Relaxed crystal structures

InTa3N6 (P-31m), relaxed in r2SCAN:
{"group": "P-31m", "cell": {"a": 5.326, "c": 5.506}, "sites": [["In", "1a", 0, 0, 0], ["Ta", "1b", 0, 0, 0.5], ["Ta", "2d", "1/3", "2/3", 0.5], ["N", "6k", 0.3294, 0, 0.2993]]}

InTa3N6 (Ia-3), relaxed in r2SCAN:
{"group": "Ia-3", "cell": {"a": 9.883}, "sites": [["In", "8b", 0.25, 0.25, 0.25], ["Ta", "24d", 0.4766, 0, 0.25], ["N", "48e", 0.4054, 0.1444, 0.3772]]}

InTa3N6 (Cmcm), relaxed in r2SCAN:
{"group": "Cmcm", "cell": {"a": 3.96, "b": 10.266, "c": 13.148}, "sites": [["In", "4c", 0, 0.9668, 0.25], ["Ta", "4a", 0, 0, 0], ["Ta", "8f", 0, 0.2799, 0.1022], ["N", "4c", 0, 0.3567, 0.25], ["N", "8f", 0, 0.1064, 0.1359], ["N", "8f", 0, 0.8122, 0.0655], ["N", "4b", 0, 0.5, 0]]}

InTa3N6 (R3), relaxed in r2SCAN:
{"group": "R3", "cell": {"a": 5.336, "c": 14.521}, "sites": [["In", "3a", 0, 0, 0.36], ["Ta", "3a", 0, 0, 0.1385], ["Ta", "3a", 0, 0, 0.6361], ["Ta", "3a", 0, 0, 0.8499], ["N", "9b", 0.3175, -0.0066, 0.2403], ["N", "9b", 0.689, -0.0385, 0.7445]]}

InTa3N6 (Pna21), relaxed in r2SCAN:
{"group": "Pna2_1", "cell": {"a": 5.277, "b": 9.352, "c": 10.068}, "sites": [["Ta", "4a", 0.2098, 0.1445, 0.5807], ["Ta", "4a", 0.7019, 0.0429, 0.7984], ["Ta", "4a", 0.7888, 0.1608, 0.3068], ["In", "4a", 0.1987, 0.1444, 0.0043], ["N", "4a", 0.9904, 0.329, 0.4327], ["N", "4a", 0.5212, 0.471, 0.4323], ["N", "4a", 0.6455, 0.9997, 0.1984], ["N", "4a", 0.1494, 0.166, 0.2119], ["N", "4a", 0.8626, 0.1723, 0.6683], ["N", "4a", 0.5576, 0.1629, 0.9249]]}

InTa3N6 (C2/m), relaxed in r2SCAN:
{"group": "C2/m", "cell": {"a": 10.477, "b": 3.85, "c": 52.398, "beta": 95.48}, "sites": [["Ta", "4i", 0.1375, 0, 0.0118], ["Ta", "4i", 0.828, 0, 0.0491], ["Ta", "4i", 0.1733, 0, 0.0865], ["Ta", "4i", 0.9209, 0, 0.1101], ["Ta", "4i", 0.2661, 0, 0.1474], ["Ta", "4i", 0.9566, 0, 0.1847], ["Ta", "4i", 0.2316, 0, 0.2084], ["Ta", "4i", 0.922, 0, 0.2457], ["Ta", "4i", 0.2669, 0, 0.283], ["Ta", "4i", 1.0144, 0, 0.3067], ["Ta", "4i", 0.3581, 0, 0.3441], ["Ta", "4i", 0.0552, 0, 0.3815], ["In", "4i", 0.3275, 0, 0.4045], ["In", "4i", 0.6747, 0, 0.4402], ["In", "4i", 0.9673, 0, 0.4533], ["In", "4i", 0.356, 0, 0.4952], ["N", "4i", 0.7007, 0, 0.0145], ["N", "4i", 0.9644, 0, 0.0233], ["N", "4i", 0.2607, 0, 0.0491], ["N", "4i", 0.9892, 0, 0.075], ["N", "4i", 0.7338, 0, 0.0838], ["N", "4i", 0.3604, 0, 0.1128], ["N", "4i", 0.105, 0, 0.1216], ["N", "4i", 0.8335, 0, 0.1474], ["N", "4i", 0.1298, 0, 0.1733], ["N", "4i", 0.3935, 0, 0.182], ["N", "4i", 0.7947, 0, 0.2111], ["N", "4i", 0.0585, 0, 0.2199], ["N", "4i", 0.3548, 0, 0.2457], ["N", "4i", 0.0826, 0, 0.2716], ["N", "4i", 0.8281, 0, 0.2804], ["N", "4i", 0.4541, 0, 0.3097], ["N", "4i", 0.199, 0, 0.3178], ["N", "4i", 0.9262, 0, 0.3447], ["N", "4i", 0.2132, 0, 0.3678], ["N", "4i", 0.4884, 0, 0.3797], ["N", "4i", 0.8421, 0, 0.4199], ["N", "4i", 0.1168, 0, 0.4204], ["N", "4i", 0.5247, 0, 0.4685], ["N", "4i", 0.8038, 0, 0.4784]]}

InTa3N6 (P21/m), relaxed in r2SCAN:
{"group": "P2_1/m", "cell": {"a": 8.325, "b": 3.074, "c": 8.315, "beta": 88.15}, "sites": [["Ta", "2e", 1.0024, 0.25, 0.3191], ["Ta", "2e", 0.4613, 0.25, 0.1825], ["In", "2e", 0.3156, 0.25, 0.5356], ["Ta", "2e", 0.8105, 0.25, 1.0247], ["N", "2e", 0.0341, 0.25, 0.8773], ["N", "2e", 0.5572, 0.25, 0.6479], ["N", "2e", 0.895, 0.25, 0.568], ["N", "2e", 0.391, 0.25, 0.9363], ["N", "2e", 0.2203, 0.25, 0.1631], ["N", "2e", 0.7592, 0.25, 0.2855]]}

InTa3N6 (C2/m), relaxed in r2SCAN:
{"group": "C2/m", "cell": {"a": 10.355, "b": 3.842, "c": 65.662, "beta": 95.6}, "sites": [["Ta", "4i", 0.1384, 0, 0.0094], ["Ta", "4i", 0.8287, 0, 0.0394], ["Ta", "4i", 0.1755, 0, 0.0694], ["Ta", "4i", 0.922, 0, 0.0882], ["Ta", "4i", 0.2686, 0, 0.1182], ["Ta", "4i", 0.959, 0, 0.1481], ["Ta", "4i", 0.2358, 0, 0.1671], ["Ta", "4i", 0.9259, 0, 0.1969], ["Ta", "4i", 0.2733, 0, 0.2273], ["Ta", "4i", 1.0184, 0, 0.2454], ["Ta", "4i", 0.3655, 0, 0.2763], ["Ta", "4i", 0.0586, 0, 0.303], ["In", "4i", 0.3102, 0, 0.3298], ["In", "4i", 0.574, 0, 0.3504], ["In", "4i", 0.861, 0, 0.3708], ["In", "4i", 0.1447, 0, 0.3895], ["N", "4i", 0.7006, 0, 0.0117], ["N", "4i", 0.9647, 0, 0.0187], ["N", "4i", 0.2609, 0, 0.0394], ["N", "4i", 0.9903, 0, 0.0601], ["N", "4i", 0.7349, 0, 0.0671], ["N", "4i", 0.3625, 0, 0.0905], ["N", "4i", 0.1071, 0, 0.0975], ["N", "4i", 0.8365, 0, 0.1182], ["N", "4i", 0.1327, 0, 0.1389], ["N", "4i", 0.3968, 0, 0.1459], ["N", "4i", 0.7979, 0, 0.1693], ["N", "4i", 0.062, 0, 0.1763], ["N", "4i", 0.3581, 0, 0.197], ["N", "4i", 0.0881, 0, 0.2177], ["N", "4i", 0.832, 0, 0.2247], ["N", "4i", 0.4594, 0, 0.248], ["N", "4i", 0.2033, 0, 0.2553], ["N", "4i", 0.9316, 0, 0.2754], ["N", "4i", 0.2327, 0, 0.2972], ["N", "4i", 0.4972, 0, 0.3029], ["N", "4i", 0.0968, 0, 0.3343], ["N", "4i", 0.4962, 0, 0.4399], ["N", "4i", 0.5649, 0, 0.4537], ["N", "4i", 0.9599, 0, 0.4939]]}

InTa3N6 (Pbcm), relaxed in r2SCAN:
{"group": "Pbcm", "cell": {"a": 6.944, "b": 5.754, "c": 12.565}, "sites": [["In", "4c", 0.115, 0.25, 0], ["Ta", "4c", 0.6126, 0.25, 0], ["Ta", "4d", 0.1255, 0.5673, 0.25], ["Ta", "4d", 0.6232, 0.5699, 0.25], ["N", "4d", 0.1254, 0.2249, 0.25], ["N", "4d", 0.6247, 0.2379, 0.25], ["N", "8e", 0.15, 0.5912, 0.0871], ["N", "8e", 0.6, 0.5697, 0.0852]]}

InTa3N6 (Pbca), relaxed in r2SCAN:
{"group": "Pbca", "cell": {"a": 5.829, "b": 12.157, "c": 13.951}, "sites": [["In", "8c", 0.2504, 0.0009, 0.1892], ["Ta", "8c", 0.0656, 0.2432, 0.3122], ["Ta", "8c", 0.0727, 0.2504, 0.5628], ["Ta", "8c", 0.2506, 0.0359, 0.9418], ["N", "8c", 0.058, 0.0825, 0.057], ["N", "8c", 0.091, 0.0842, 0.5468], ["N", "8c", 0.0962, 0.0862, 0.3345], ["N", "8c", 0.0872, 0.0826, 0.8179], ["N", "8c", 0.2258, 0.2511, 0.6883], ["N", "8c", 0.2415, 0.2266, 0.937]]}

InTa3N6 (C2/m), no spin, relaxed in r2SCAN:
{"group": "C2/m", "cell": {"a": 10.504, "b": 3.793, "c": 26.787, "beta": 87.94}, "sites": [["Ta", "4i", 0.1292, 0, 0.0231], ["Ta", "4i", 0.7972, 0, 0.0961], ["Ta", "4i", 0.1156, 0, 0.1699], ["Ta", "4i", 0.8477, 0, 0.2152], ["Ta", "4i", 0.1633, 0, 0.2898], ["Ta", "4i", 0.84, 0, 0.3592], ["In", "4i", 0.0949, 0, 0.4139], ["In", "4i", 0.3795, 0, 0.4699], ["N", "4i", 0.6926, 0, 0.0285], ["N", "4i", 0.9491, 0, 0.0455], ["N", "4i", 0.2269, 0, 0.0962], ["N", "4i", 0.9395, 0, 0.147], ["N", "4i", 0.6801, 0, 0.164], ["N", "4i", 0.2837, 0, 0.2215], ["N", "4i", 1.024, 0, 0.2379], ["N", "4i", 0.7355, 0, 0.2899], ["N", "4i", 1.0126, 0, 0.3378], ["N", "4i", 0.269, 0, 0.3601], ["N", "4i", 0.5872, 0, 0.4516], ["N", "4i", 0.8644, 0, 0.4333]]}

InTa3N6 (C2/m), relaxed in r2SCAN:
{"group": "C2/m", "cell": {"a": 10.442, "b": 3.813, "c": 54.15, "beta": 95.15}, "sites": [["Ta", "4i", 0.1372, 0, 0.0114], ["Ta", "4i", 0.8276, 0, 0.0478], ["Ta", "4i", 0.1709, 0, 0.0841], ["Ta", "4i", 0.9178, 0, 0.107], ["Ta", "4i", 0.2611, 0, 0.1433], ["Ta", "4i", 0.9517, 0, 0.1796], ["Ta", "4i", 0.226, 0, 0.2025], ["Ta", "4i", 0.9164, 0, 0.2388], ["Ta", "4i", 0.2598, 0, 0.2754], ["Ta", "4i", 1.0054, 0, 0.2978], ["Ta", "4i", 0.3462, 0, 0.3349], ["Ta", "4i", 0.0452, 0, 0.3693], ["In", "4i", 0.3174, 0, 0.3973], ["In", "4i", 0.6227, 0, 0.4236], ["In", "4i", 0.9238, 0, 0.4538], ["In", "4i", 0.6393, 0, 0.4911], ["N", "4i", 0.7011, 0, 0.0142], ["N", "4i", 0.9638, 0, 0.0226], ["N", "4i", 0.2583, 0, 0.0478], ["N", "4i", 0.9872, 0, 0.0729], ["N", "4i", 0.7324, 0, 0.0814], ["N", "4i", 0.3564, 0, 0.1097], ["N", "4i", 0.1016, 0, 0.1182], ["N", "4i", 0.8305, 0, 0.1433], ["N", "4i", 0.125, 0, 0.1684], ["N", "4i", 0.3877, 0, 0.1769], ["N", "4i", 0.7899, 0, 0.2052], ["N", "4i", 0.0526, 0, 0.2137], ["N", "4i", 0.347, 0, 0.2388], ["N", "4i", 0.0757, 0, 0.264], ["N", "4i", 0.821, 0, 0.2724], ["N", "4i", 0.4447, 0, 0.3009], ["N", "4i", 0.1897, 0, 0.3092], ["N", "4i", 0.9178, 0, 0.3348], ["N", "4i", 0.2116, 0, 0.3588], ["N", "4i", 0.4731, 0, 0.3701], ["N", "4i", 0.823, 0, 0.4175], ["N", "4i", 0.0956, 0, 0.4056], ["N", "4i", 0.5271, 0, 0.4564], ["N", "4i", 0.8462, 0, 0.4889]]}

InTa3N6 (C2/m), relaxed in r2SCAN:
{"group": "C2/m", "cell": {"a": 10.347, "b": 3.878, "c": 27.481, "beta": 100.45}, "sites": [["In", "4i", 0.1031, 0, 0.0909], ["In", "4i", 0.3641, 0, 0.0196], ["Ta", "4i", 0.1636, 0, 0.2145], ["Ta", "4i", 0.2852, 0, 0.3323], ["Ta", "4i", 0.3494, 0, 0.5949], ["Ta", "4i", 0.3561, 0, 0.477], ["Ta", "4i", 0.4418, 0, 0.1563], ["Ta", "4i", 0.4683, 0, 0.7115], ["N", "4i", 0.0131, 0, 0.8368], ["N", "4i", 0.0887, 0, 0.2842], ["N", "4i", 0.1543, 0, 0.0189], ["N", "4i", 0.2061, 0, 0.5281], ["N", "4i", 0.2171, 0, 0.4047], ["N", "4i", 0.2557, 0, 0.1552], ["N", "4i", 0.2694, 0, 0.6615], ["N", "4i", 0.3411, 0, 0.263], ["N", "4i", 0.398, 0, 0.782], ["N", "4i", 0.4746, 0, 0.5449], ["N", "4i", 0.476, 0, 0.3556], ["N", "4i", 0.4949, 0, 0.0889]]}

InTa3N6 (Amm2), no spin, relaxed in r2SCAN:
{"group": "Amm2", "cell": {"a": 47.328, "b": 3.856, "c": 10.368}, "sites": [["In", "2a", 0, 0, 0.942], ["In", "4c", 0.0395, 0, 0.6444], ["In", "4c", 0.0625, 0, 0.3535], ["In", "4c", 0.1031, 0, 0.059], ["Ta", "4c", 0.1406, 0, 0.3653], ["Ta", "4c", 0.1739, 0, 0.0603], ["Ta", "4c", 0.2161, 0, 0.3919], ["Ta", "4c", 0.2412, 0, 0.1248], ["Ta", "4c", 0.2828, 0, 0.4541], ["Ta", "4c", 0.324, 0, 0.1258], ["Ta", "4c", 0.3502, 0, 0.3909], ["Ta", "4c", 0.3914, 0, 0.0625], ["Ta", "4c", 0.4327, 0, 0.391], ["Ta", "4c", 0.4587, 0, 0.1259], ["Ta", "2b", 0.5, 0, 0.4544], ["N", "2a", 0, 0, 0.5453], ["N", "4c", 0.0403, 0, 0.8534], ["N", "4c", 0.062, 0, 0.1444], ["N", "4c", 0.1021, 0, 0.4507], ["N", "4c", 0.1399, 0, 0.18], ["N", "4c", 0.1445, 0, 0.9081], ["N", "4c", 0.1759, 0, 0.4958], ["N", "4c", 0.2016, 0, 0.2138], ["N", "4c", 0.2137, 0, 0.9517], ["N", "4c", 0.2448, 0, 0.5662], ["N", "4c", 0.2545, 0, 0.304], ["N", "4c", 0.2826, 0, 0.022], ["N", "4c", 0.3114, 0, 0.3054], ["N", "4c", 0.321, 0, 0.5653], ["N", "4c", 0.3532, 0, 0.9515], ["N", "4c", 0.3629, 0, 0.2115], ["N", "4c", 0.3914, 0, 0.4954], ["N", "4c", 0.4199, 0, 0.2117], ["N", "4c", 0.4296, 0, 0.9516], ["N", "4c", 0.4618, 0, 0.5654], ["N", "4c", 0.4715, 0, 0.3053], ["N", "2b", 0.5, 0, 0.0215]]}
